Relaxed structures from a DFT study of an O vacancy near the interface of amorphous HfO2 on amorphous In2O3

They can include metastable forms and reference structures, such as a clean host or a free molecule. Learned potentials proposed many of the starting structures, and made any amorphous part.

A reaction's end (H2Hf40In52O157), relaxed in HSE06:
251
Lattice="11 0 0 0 11 0 0 0 26.2338" pbc="T T T"
O 10.869 9.514 0.028
Hf 7.686 8.155 0.227
O 5.874 9.503 0.214
Hf 5.482 5.583 0.305
O 9.517 7.179 0.283
O 10.994 4.559 0.397
O 3.801 6.543 0.536
In 9.843 0.256 0.615
O 1.064 0.86 0.599
In 1.768 5.715 0.561
O 7.76 0.852 0.687
O 2.692 3.654 1.001
O 2.749 9.677 1.127
In 5.775 0.316 1.398
In 0.73 2.902 1.424
O 6.381 7.175 1.585
In 4.273 8.303 1.58
O 3.889 1.289 1.672
O 8.59 9.285 1.721
O 9.857 1.994 1.912
In 10.674 8.326 1.904
In 7.881 2.91 1.959
H 6.129 2.353 2.059
O 5.468 4.65 2.091
O 1.452 7.208 2.093
In 2.115 0.149 2.464
In 4.106 3.147 2.664
O 0.912 4.714 2.926
H 6.832 0.267 2.966
O 5.155 9.646 3.029
O 8.133 4.719 3.11
O 0.189 10.164 3.062
O 1.314 1.931 3.289
In 7.276 9.322 3.31
In 6.24 6.05 3.461
O 4.205 7.167 3.516
In 10.062 5.351 3.588
In 2.239 6.363 3.805
O 10.077 7.432 3.758
In 10.174 1.435 3.922
O 8.072 2.049 3.988
O 3.372 4.392 4.216
O 7.16 7.627 4.391
O 4.612 2.034 4.502
O 2.636 10.56 4.545
In 1.438 3.558 4.679
In 6.418 0.944 4.797
O 10.29 3.398 4.761
In 4.134 8.934 4.822
In 0.735 9.587 5.021
O 7.863 10.379 5.033
In 8.134 3.736 5.299
O 2.171 8.017 5.26
O 6.309 5.068 5.402
O 1.218 5.546 5.588
In 8.892 7.565 5.567
O 10.642 0.481 5.682
O 9.183 5.527 5.672
In 4.734 3.742 5.789
In 3.217 0.838 6.142
O 5.09 10.721 6.138
O 6.784 2.448 6.313
O 1.843 2.469 6.378
O 10.337 8.882 6.456
O 4.584 7.963 6.654
In 9.003 10.529 6.724
In 10.693 4.96 7.016
In 2.563 6.718 6.982
O 4.133 5.233 7.217
In 5.967 6.367 7.201
O 7.562 7.859 7.158
O 4.217 2.379 7.403
In 0.338 1.596 7.555
O 9.782 3.121 7.572
O 1.891 10.914 7.647
In 6.016 1.451 7.949
In 5.705 9.385 7.869
O 1.536 4.998 8.142
O 7.39 10.802 8.085
O 10.142 0.101 8.419
O 10.05 6.413 8.355
O 1.651 7.687 8.547
In 2.979 3.638 8.551
O 7.265 5.162 8.626
In 0.403 9.307 8.607
O 4.706 0.014 9.003
In 8.262 7.195 9.065
O 5.935 7.702 9.095
O 1.539 2.189 9.378
In 8.76 3.551 9.39
In 2.675 0.374 9.637
O 6.61 2.389 9.685
In 0.691 6.069 9.707
O 9.573 8.874 9.681
In 8.623 10.816 10.016
O 4.066 4.234 10.155
O 10.447 4.428 10.162
In 6.058 4.472 10.21
O 1.402 9.972 10.442
O 9.337 1.821 10.641
O 6.68 10.019 10.823
In 5.587 0.811 10.916
In 0.389 2.889 11.12
O 7.934 7.324 11.161
In 5.689 8.017 11.159
O 7.84 4.261 11.339
O 3.592 7.443 11.265
O 3.62 1.149 11.368
O 0.488 7.164 11.436
O 1.711 4.731 11.574
O 5.752 5.916 11.719
In 9.711 8.27 11.79
In 2.015 8.598 11.874
In 3.68 5.429 11.96
O 9.054 10.276 12.063
O 6.781 1.163 12.518
In 8.304 2.584 12.451
O 0.979 1.585 12.738
In 7.681 5.896 12.72
O 10.26 3.675 12.915
In 0.229 5.509 12.919
In 3.054 2.257 13.078
O 4.478 3.709 13.107
O 5.841 8.69 13.177
In 7.225 10.242 13.242
O 0.215 9.051 13.283
In 10.507 10.99 13.335
O 9.518 6.796 13.372
O 3.127 9.097 13.549
O 9.295 1.557 14.024
O 7.218 3.454 14.188
O 1.647 3.898 14.239
O 3.995 6.094 14.155
O 3.67 1.017 14.616
Hf 0.145 2.655 14.611
O 6.752 5.998 14.561
O 0.794 6.42 14.718
Hf 4.527 8.102 14.708
O 8.758 9.287 14.676
Hf 5.431 4.318 14.798
In 2.267 10.438 14.839
O 0.532 0.549 15.133
Hf 10.46 8.024 15.113
O 6.921 0.345 15.161
Hf 2.451 5.504 15.51
Hf 7.963 2.199 15.628
O 9.703 3.619 15.673
O 1.213 8.833 15.713
O 6.18 8.403 15.822
O 3.631 3.873 15.934
O 3.877 9.757 16.08
Hf 4.951 0.625 16.203
O 5.925 2.596 16.273
O 9.246 6.522 16.256
O 3.347 7.194 16.314
Hf 7.171 6.832 16.433
Hf 8.108 10.064 16.488
O 9.17 0.817 16.596
O 0.924 2.45 16.609
O 5.736 5.353 16.69
O 10.054 9.329 16.895
Hf 9.409 4.739 17.293
Hf 0.119 0.778 17.403
O 1.771 5.063 17.364
Hf 2.287 8.531 17.38
O 8.055 3.233 17.481
O 6.271 10.71 17.481
O 3.687 1.169 17.633
Hf 2.601 3.133 17.644
O 7.831 8.365 17.755
O 1.538 10.42 17.874
Hf 6.26 3.989 17.998
O 0.685 7.487 18.134
O 7.663 5.616 18.244
O 4.424 3.444 18.563
O 10.636 4.454 18.782
Hf 9.938 8.611 18.816
O 8.507 10.361 18.819
O 10.113 1.549 19.039
O 1.527 1.678 18.952
Hf 6.593 9.664 19.121
O 3.187 9.045 19.195
Hf 2.944 0.153 19.377
Hf 1.23 5.829 19.363
O 5.851 7.836 19.397
O 2.157 3.898 19.632
O 3.159 6.287 19.581
O 9.059 7.193 19.906
O 4.985 10.7 19.924
Hf 0.268 2.926 20.127
O 6.154 4.461 20.084
Hf 7.156 6.395 20.226
O 10.526 9.891 20.245
Hf 8.97 0.583 20.427
Hf 4.113 3.658 20.529
Hf 4.038 7.681 20.521
O 7.23 1.783 20.605
O 0.508 7.416 20.645
O 3.697 1.692 20.78
O 7.214 10.229 21.053
O 0.309 4.902 21.175
O 1.953 10.74 21.22
O 9.625 2.455 21.33
O 8.448 5.122 21.29
Hf 5.649 0.758 21.539
O 5.482 6.646 21.524
Hf 0.861 9.089 21.737
Hf 7.456 3.482 21.826
Hf 9.918 6.523 21.836
O 1.126 2.465 21.99
O 3.222 4.706 21.99
O 7.813 7.567 22.006
O 5.393 2.84 22.145
O 2.791 8.056 22.056
O 9.35 0.099 22.37
O 10.019 8.507 22.639
Hf 2.503 1.064 22.826
O 4.281 10.948 22.752
Hf 8.056 9.542 22.881
Hf 1.341 4.444 23.007
O 6.469 4.773 23.194
O 0.676 6.45 23.189
Hf 10.263 1.766 23.268
Hf 6.488 6.797 23.388
O 6.807 0.301 23.517
O 8.239 2.747 23.483
Hf 4.455 4.383 23.627
O 6.159 8.826 23.613
O 0.85 0.588 23.823
O 3.032 2.809 23.83
O 1.145 9.025 23.83
O 9.251 6.263 23.905
O 10.781 3.637 23.985
O 4.579 6.415 24.031
Hf 2.619 7.307 24.022
O 2.502 5.222 24.506
Hf 5.044 10.287 24.56
Hf 10.459 7.872 24.694
O 8.574 8.989 24.796
O 3.16 0.437 24.91
O 3.509 8.933 24.893
O 9.4 1.112 25
Hf 7.463 1.74 25.071
In 9.438 4.712 25.282
O 6.897 6.548 25.418
O 4.974 3.908 25.533
O 5.509 1.133 25.593
O 1.258 7.364 25.601
Hf 1.787 10.093 25.559
In 3.597 2.239 25.893
O 7.917 3.563 26.131

A reaction's end (Hf40In52O157), relaxed in HSE06:
249
Lattice="11 0 0 0 11 0 0 0 26.2338" pbc="T T T"
Hf 7.688 8.068 0.233
O 9.557 7.186 0.314
O 5.77 9.282 0.29
O 10.988 4.531 0.431
Hf 5.832 5.276 0.36
In 1.888 5.566 0.432
O 4.073 6.189 0.529
O 1.041 0.85 0.604
In 9.844 0.205 0.703
O 7.403 1.285 0.918
O 2.673 3.606 0.911
O 2.773 9.753 1.077
In 5.712 0.133 1.348
In 3.966 8.094 1.302
In 0.693 2.882 1.483
O 8.524 9.56 1.502
O 4.003 1.301 1.615
O 6.725 6.813 1.561
In 10.935 8.239 1.807
O 9.843 1.898 2
In 7.831 3.096 1.962
O 1.818 7.185 1.962
O 5.722 4.184 2.116
In 2.132 0.177 2.467
In 3.876 3.101 2.72
O 0.93 4.757 2.933
O 0.279 10.085 2.972
O 1.778 2.126 3.171
O 8.183 4.803 3.158
O 4.414 7.458 3.332
O 5.824 10.341 3.289
In 7.697 9.354 3.359
In 6.34 6.08 3.479
In 10.103 5.402 3.604
O 10.14 7.498 3.637
O 7.711 2.154 3.814
In 2.335 6.357 3.806
In 9.742 1.293 4.031
O 3.416 4.54 4.205
O 7.29 7.706 4.406
O 4.503 2.065 4.542
O 2.725 10.542 4.49
O 10.189 3.267 4.634
In 1.354 3.555 4.691
In 6.284 0.903 4.753
In 4.246 8.988 4.844
O 8.238 10.744 4.817
In 0.799 9.585 4.982
O 2.262 7.98 5.202
In 8.096 3.761 5.283
O 6.321 5.125 5.391
O 1.165 5.538 5.577
O 10.765 0.482 5.653
O 9.261 5.498 5.651
In 8.984 7.521 5.664
In 4.743 3.771 5.79
In 3.221 0.871 6.128
O 5.116 10.686 6.142
O 6.777 2.444 6.268
O 1.858 2.522 6.382
O 10.399 8.884 6.434
O 4.62 7.959 6.664
In 9.074 10.527 6.739
In 2.582 6.72 6.985
In 10.717 4.948 7.087
O 4.152 5.232 7.232
In 5.98 6.377 7.245
O 7.591 7.888 7.178
O 4.242 2.378 7.414
In 0.377 1.602 7.559
O 9.791 3.105 7.55
O 1.937 10.933 7.645
In 6.058 1.467 7.939
In 5.725 9.386 7.914
O 7.433 10.801 8.059
O 1.573 5.026 8.161
O 10.075 6.473 8.335
O 10.189 0.104 8.435
In 3.009 3.645 8.559
O 7.295 5.175 8.63
O 1.69 7.702 8.561
In 0.444 9.319 8.628
O 4.748 0.026 9.012
In 8.28 7.206 9.094
O 5.959 7.692 9.127
O 1.562 2.203 9.39
In 8.759 3.521 9.379
In 2.707 0.388 9.632
O 6.657 2.405 9.68
In 0.711 6.096 9.72
O 9.601 8.881 9.705
In 8.647 10.817 10.019
O 10.455 4.438 10.103
O 4.092 4.23 10.179
In 6.082 4.493 10.216
O 1.425 9.996 10.463
O 9.364 1.821 10.66
O 6.698 10.015 10.844
In 5.617 0.82 10.903
In 0.395 2.916 11.106
O 7.944 7.331 11.191
In 5.701 8.016 11.188
O 7.86 4.276 11.348
O 3.604 7.444 11.289
O 3.647 1.136 11.375
O 0.499 7.174 11.46
O 1.709 4.741 11.578
O 5.762 5.914 11.751
In 9.72 8.281 11.808
In 2.029 8.609 11.877
In 3.684 5.428 11.959
O 9.055 10.288 12.081
In 8.307 2.592 12.447
O 6.779 1.179 12.527
O 0.99 1.612 12.747
In 7.698 5.891 12.74
O 10.26 3.688 12.906
In 0.243 5.517 12.94
In 3.068 2.236 13.056
O 4.45 3.717 13.13
O 5.83 8.704 13.207
In 7.22 10.252 13.237
In 10.533 0.032 13.294
O 0.203 9.075 13.302
O 9.529 6.806 13.396
O 3.112 9.102 13.57
O 9.289 1.57 14.028
O 7.199 3.479 14.186
O 3.999 6.098 14.182
O 1.611 3.944 14.264
O 3.652 1.027 14.627
Hf 0.134 2.672 14.615
O 6.759 6.016 14.579
O 0.795 6.456 14.73
Hf 4.513 8.113 14.724
O 8.715 9.262 14.707
Hf 5.413 4.342 14.801
In 2.246 10.449 14.846
O 0.514 0.562 15.136
Hf 10.445 8.039 15.108
O 6.9 0.36 15.166
Hf 2.437 5.517 15.519
Hf 7.942 2.216 15.615
O 9.686 3.641 15.666
O 1.189 8.853 15.728
O 6.146 8.411 15.867
O 3.607 3.88 15.953
O 3.854 9.772 16.094
Hf 4.931 0.633 16.204
O 5.903 2.608 16.275
O 9.245 6.543 16.28
O 3.324 7.206 16.332
Hf 7.157 6.845 16.436
Hf 8.089 10.088 16.488
O 9.138 0.846 16.605
O 0.888 2.45 16.624
O 5.713 5.368 16.697
O 10.055 9.414 16.916
Hf 9.396 4.747 17.288
Hf 0.078 0.765 17.404
O 1.728 5.064 17.368
Hf 2.255 8.537 17.383
O 8.035 3.248 17.471
O 6.25 10.719 17.484
O 3.663 1.177 17.643
Hf 2.567 3.136 17.641
O 7.852 8.382 17.76
O 1.517 10.429 17.888
Hf 6.233 3.988 17.987
O 0.646 7.495 18.136
O 7.641 5.62 18.241
O 4.396 3.448 18.566
O 10.6 4.444 18.797
Hf 9.893 8.616 18.795
O 8.474 10.384 18.835
O 1.492 1.679 18.965
O 10.079 1.541 19.072
Hf 6.569 9.675 19.12
O 3.17 9.062 19.188
Hf 2.92 0.165 19.368
Hf 1.198 5.819 19.35
O 5.842 7.838 19.36
O 2.123 3.893 19.637
O 3.124 6.294 19.551
O 9.044 7.184 19.908
O 4.968 10.711 19.929
Hf 0.23 2.916 20.139
O 6.152 4.427 20.086
Hf 7.145 6.38 20.2
O 10.48 9.875 20.255
Hf 8.947 0.568 20.454
Hf 4.091 3.639 20.525
Hf 4.019 7.683 20.476
O 7.21 1.767 20.625
O 0.489 7.389 20.645
O 3.654 1.686 20.803
O 7.197 10.213 21.066
O 0.273 4.873 21.193
O 1.898 10.744 21.219
O 8.431 5.108 21.285
O 9.581 2.442 21.395
O 5.461 6.63 21.45
Hf 5.632 0.748 21.557
Hf 0.829 9.075 21.705
Hf 7.435 3.475 21.827
Hf 9.901 6.505 21.826
O 1.072 2.441 22.006
O 3.182 4.678 21.978
O 7.794 7.543 22.015
O 2.773 8.08 22.013
O 5.369 2.824 22.154
O 9.323 0.083 22.419
O 10.008 8.489 22.633
O 4.231 10.898 22.725
Hf 2.445 1.047 22.811
Hf 8.038 9.514 22.884
Hf 1.315 4.391 22.997
O 6.427 4.781 23.16
O 0.707 6.433 23.159
Hf 10.167 1.748 23.345
Hf 6.395 6.799 23.334
O 6.772 0.315 23.505
O 8.172 2.769 23.552
Hf 4.422 4.369 23.615
O 6.124 8.83 23.568
O 2.99 2.793 23.806
O 1.133 9.02 23.811
O 0.778 0.596 23.877
O 9.312 6.249 23.912
O 4.477 6.428 23.863
Hf 2.57 7.279 23.944
O 10.756 3.606 24.021
O 2.492 5.179 24.508
Hf 4.974 10.217 24.498
Hf 10.461 7.861 24.68
O 3.115 0.423 24.837
O 8.548 8.924 24.784
O 3.455 8.866 24.94
O 9.208 1.097 25.147
Hf 7.308 1.795 25.103
In 9.46 4.742 25.311
O 6.852 6.551 25.327
O 5.098 3.719 25.433
O 5.455 0.945 25.539
Hf 1.736 10.133 25.511
O 1.257 7.29 25.599
In 3.601 2.189 25.87
O 7.773 3.822 26.162
O 10.881 9.483 26.223
